Relaxed crystal structures

Rh3BO6 (Pnma), relaxed in r2SCAN:
{"group": "Pbnm", "cell": {"a": 4.519, "b": 10.089, "c": 8.589}, "sites": [["Rh", "8d", 1.0075, 0.6339, 0.4287], ["Rh", "4c", 0.9659, 0.9117, 0.25], ["B", "4c", 0.4267, 0.732, 0.25], ["O", "4c", 0.7453, 0.733, 0.25], ["O", "4c", 0.2946, 0.5908, 0.25], ["O", "8d", 0.2777, 0.797, 0.113], ["O", "8d", 0.7471, 0.9769, 0.0673]]}

GaRh3O6 (R3), relaxed in r2SCAN:
{"group": "R3", "cell": {"a": 5.108, "c": 13.78}, "sites": [["Ga", "3a", 0, 0, 0.353], ["Rh", "3a", 0, 0, 0.1508], ["Rh", "3a", 0, 0, 0.6454], ["Rh", "3a", 0, 0, 0.8439], ["O", "9b", 0.3014, 0.008, 0.2484], ["O", "9b", 0.6993, 0.0087, 0.7446]]}

SrPt3O6 (Cmmm), relaxed in r2SCANh:
{"group": "Cmmm", "cell": {"a": 7.307, "b": 10.375, "c": 3.218}, "sites": [["Sr", "2a", 0, 0, 0], ["Pt", "2b", 0.5, 0, 0], ["Pt", "4f", 0.25, 0.25, 0.5], ["O", "4j", 0, 0.173, 0.5], ["O", "8p", 0.2007, 0.3672, 0]]}

SrPt3O6 (C2/m), relaxed in r2SCAN:
{"group": "C2/m", "cell": {"a": 5.748, "b": 9.332, "c": 6.386, "beta": 115.3}, "sites": [["Sr", "2d", 0, 0.5, 0.5], ["Pt", "2a", 0, 0, 0], ["Pt", "4g", 0, 0.334, 0], ["O", "4i", 0.6828, 0, 0.2023], ["O", "8j", 0.249, 0.162, 0.1576]]}

SrPt3O6 (Immm), relaxed in r2SCAN:
{"group": "Immm", "cell": {"a": 8.12, "b": 7.661, "c": 7.581}, "sites": [["Sr", "2a", 0, 0, 0], ["Sr", "2b", 0, 0.5, 0.5], ["Pt", "2c", 0.5, 0.5, 0], ["Pt", "2d", 0.5, 0, 0.5], ["Pt", "8k", 0.25, 0.25, 0.25], ["O", "8l", 0, 0.3244, 0.1972], ["O", "8m", 0.1624, 0, 0.3025], ["O", "8n", 0.257, 0.1745, 0]]}
